Relaxed structures: Fm-3m CaS(100) on P-43m Cu3TaS4(100)

4 cells of CaS(100) on 2 of Cu3TaS4(100), with [01-1] along [011]; the film is strained by −4.2% and −4.2% in the plane and +1.4% along its normal. The learned potential PET-MAD placed the film on the substrate, for up to three pairs of terminations. DFT then relaxed up to 6 Å on each side of the interface, with the rest of the substrate held and the rest of the film rigid, and the same atoms of each slab alone.

The interface (28 Ca, 24 Cu, 60 S and 8 Ta atoms), relaxed in r2SCAN+rVV10:
120
Lattice="5.4481 5.4481 0 -5.4481 5.4481 0 0 0 53.76" pbc="T T F"
Cu 2.723 2.725 6.654
S 1.382 1.383 7.818
S -1.34 4.108 7.813
S 1.344 6.791 7.809
S -1.38 9.514 7.815
Ta -2.722 2.724 8.996
Cu 0.003 2.796 9.147
Cu 2.644 5.447 9.147
Cu -2.652 5.451 9.145
Cu 0 8.092 9.148
Ta 2.726 2.725 9.187
S 4.034 6.858 10.391
S 1.412 9.481 10.392
S 1.392 4.053 10.507
S -1.396 6.84 10.507
Cu 2.724 8.171 11.799
Cu 2.723 2.724 11.877
S 1.391 1.391 13.225
S -1.391 4.057 13.225
S 4.057 4.057 13.225
S 1.391 6.839 13.225
Ta -2.724 2.724 14.559
Cu 0 2.724 14.559
Ta 2.724 2.724 14.559
Cu -2.724 5.448 14.559
Cu 2.724 5.448 14.559
Cu 0 8.172 14.559
S -1.391 1.391 15.892
S -4.057 4.057 15.892
S 1.391 4.057 15.892
S -1.391 6.839 15.892
Cu -2.724 2.724 17.283
Cu 2.724 2.724 17.283
S 1.391 1.391 18.674
S -1.391 4.057 18.674
S 4.057 4.057 18.674
S 1.391 6.839 18.674
Ta -2.724 2.724 20.007
Cu 0 2.724 20.007
Ta 2.724 2.724 20.007
Cu -2.724 5.448 20.007
Cu 2.724 5.448 20.007
Cu 0 8.172 20.007
S -1.391 1.391 21.34
S -4.057 4.057 21.34
S 1.391 4.057 21.34
S -1.391 6.839 21.34
Cu 2.697 8.146 22.693
Cu 2.748 2.749 22.771
S -1.399 4.051 24.024
S 1.431 1.433 24.146
S 1.37 6.82 24.079
S 4.053 4.055 24.193
Cu 0.007 2.801 25.382
Cu -2.65 5.457 25.381
Cu 2.681 5.46 25.449
Cu 0.009 8.131 25.448
Ta 2.721 8.171 25.37
Ta 2.729 2.731 25.564
S -1.352 1.448 26.73
S -4.004 4.099 26.729
S 1.327 4.123 26.742
S -1.328 6.777 26.742
Cu -2.237 3.216 27.897
Ca 1.242 3.944 29.749
Ca -1.511 6.697 29.749
S 1.213 1.22 29.82
S -1.523 3.932 29.828
S 3.928 3.935 29.849
S 1.232 6.687 29.797
Ca 3.957 6.598 29.931
Ca 1.144 9.412 29.931
Ca 1.212 1.219 32.676
Ca -1.526 3.93 32.738
S 1.187 3.936 32.677
Ca 3.911 3.918 32.7
S -1.519 6.642 32.677
Ca 1.197 6.652 32.668
S 3.927 6.655 32.731
S 1.2 9.382 32.731
S 1.198 1.205 35.577
S -1.526 3.929 35.577
Ca 1.198 3.929 35.577
S 3.922 3.929 35.577
Ca -1.526 6.653 35.577
S 1.198 6.653 35.577
Ca 3.922 6.653 35.577
Ca 1.198 9.377 35.577
Ca 1.198 1.205 38.46
Ca -1.526 3.929 38.46
S 1.198 3.929 38.46
Ca 3.922 3.929 38.46
S -1.526 6.653 38.46
Ca 1.198 6.653 38.46
S 3.922 6.653 38.46
S 1.198 9.377 38.46
S 1.198 1.205 41.342
S -1.526 3.929 41.342
Ca 1.198 3.929 41.342
S 3.922 3.929 41.342
Ca -1.526 6.653 41.342
S 1.198 6.653 41.342
Ca 3.922 6.653 41.342
Ca 1.198 9.377 41.342
Ca 1.203 1.207 44.233
Ca -1.521 3.931 44.233
S 1.202 3.931 44.2
Ca 3.927 3.931 44.233
S -1.522 6.655 44.2
Ca 1.203 6.655 44.233
S 3.926 6.655 44.2
S 1.202 9.379 44.2
Ca 1.203 3.929 47.036
Ca -1.521 6.653 47.036
Ca 3.927 6.653 47.036
Ca 1.203 9.378 47.036
S 1.203 1.206 47.126
S -1.521 3.931 47.126
S 3.927 3.93 47.126
S 1.203 6.655 47.126

The strained slab of Fm-3m CaS(100) alone (28 Ca and 28 S atoms), relaxed in r2SCAN+rVV10:
56
Lattice="5.4481 5.4481 0 -5.4481 5.4481 0 0 0 30.72" pbc="T T F"
S 1.196 1.205 6.689
S -1.528 3.929 6.689
S 3.92 3.929 6.689
S 1.196 6.653 6.689
Ca 1.196 3.929 6.788
Ca -1.529 6.653 6.788
Ca 3.92 6.653 6.788
Ca 1.196 9.377 6.788
Ca 1.194 1.205 9.585
Ca -1.53 3.929 9.586
S 1.194 3.929 9.608
Ca 3.919 3.929 9.586
S -1.53 6.653 9.608
Ca 1.194 6.653 9.585
S 3.918 6.653 9.608
S 1.194 9.377 9.608
S 1.193 1.205 12.475
S -1.531 3.929 12.475
Ca 1.193 3.929 12.475
S 3.917 3.929 12.475
Ca -1.531 6.653 12.475
S 1.193 6.653 12.475
Ca 3.917 6.653 12.475
Ca 1.193 9.377 12.475
Ca 1.193 1.205 15.357
Ca -1.531 3.929 15.357
S 1.193 3.929 15.357
Ca 3.917 3.929 15.357
S -1.531 6.653 15.357
Ca 1.193 6.653 15.357
S 3.917 6.653 15.357
S 1.193 9.377 15.357
S 1.193 1.205 18.239
S -1.531 3.929 18.239
Ca 1.193 3.929 18.239
S 3.917 3.929 18.239
Ca -1.531 6.653 18.239
S 1.193 6.653 18.239
Ca 3.917 6.653 18.239
Ca 1.193 9.377 18.239
Ca 1.198 1.207 21.13
Ca -1.526 3.931 21.13
S 1.197 3.931 21.097
Ca 3.922 3.931 21.13
S -1.527 6.655 21.097
Ca 1.198 6.655 21.13
S 3.921 6.655 21.097
S 1.197 9.379 21.097
Ca 1.198 3.929 23.934
Ca -1.526 6.653 23.934
Ca 3.922 6.653 23.934
Ca 1.198 9.377 23.934
S 1.198 1.206 24.023
S -1.526 3.93 24.023
S 3.922 3.93 24.023
S 1.198 6.654 24.023
